Relaxed surfaces of NZr2S2Ga (P-3m1)

Miller indices refer to the conventional cell with roughly a = 3.5 Å, c = 9.4 Å. A slab's termination, or an adsorbate's site, needn't be the most stable one. Unless it was free, the lattice is the bulk crystal's, which may come from another functional.

A (0001) slab (4 Ga, 4 N, 8 S and 8 Zr atoms), relaxed in r2SCAN with the first 14 atoms held:
24
Lattice="3.4613 0 0 0 5.9951 0 0 0 34.8884" pbc="T T F"
N 0 0 12.472
N 1.731 2.998 12.472
Zr 0 1.998 13.668
Zr 1.731 4.996 13.668
S 1.731 0.999 15.342
S 0 3.997 15.342
Ga 0 0 17.444
Ga 1.731 2.998 17.444
S 0 1.998 19.546
S 1.731 4.996 19.546
Zr 1.731 0.999 21.22
Zr 0 3.997 21.22
N 0 0 22.416
N 1.731 2.998 22.416
Ga 0 0.088 7.922
S 0 2.005 9.614
S 1.731 4.996 9.583
Zr 1.731 1.005 11.262
Zr 0 3.989 11.294
Zr 0 1.992 23.626
Zr 1.731 5.003 23.595
S 1.731 0.993 25.275
S 0 3.997 25.305
Ga 1.731 2.909 26.966

A (0001) slab (2 Ga, 2 N, 4 S and 4 Zr atoms), relaxed in r2SCAN with the first 5 atoms held:
12
Lattice="3.4613 0 0 -1.7306 2.9976 0 0 0 32.7862" pbc="T T F"
S 1.731 0.999 13.24
Ga 0 0 15.342
S 0 1.998 17.444
Zr 1.731 0.999 19.118
N 0 0 20.314
S 0 1.998 7.521
Zr 1.731 0.999 9.074
N 0 0 10.363
Zr 0 1.998 11.572
Zr 0 1.998 21.474
S 1.731 0.999 23.221
Ga 0 0 25.121
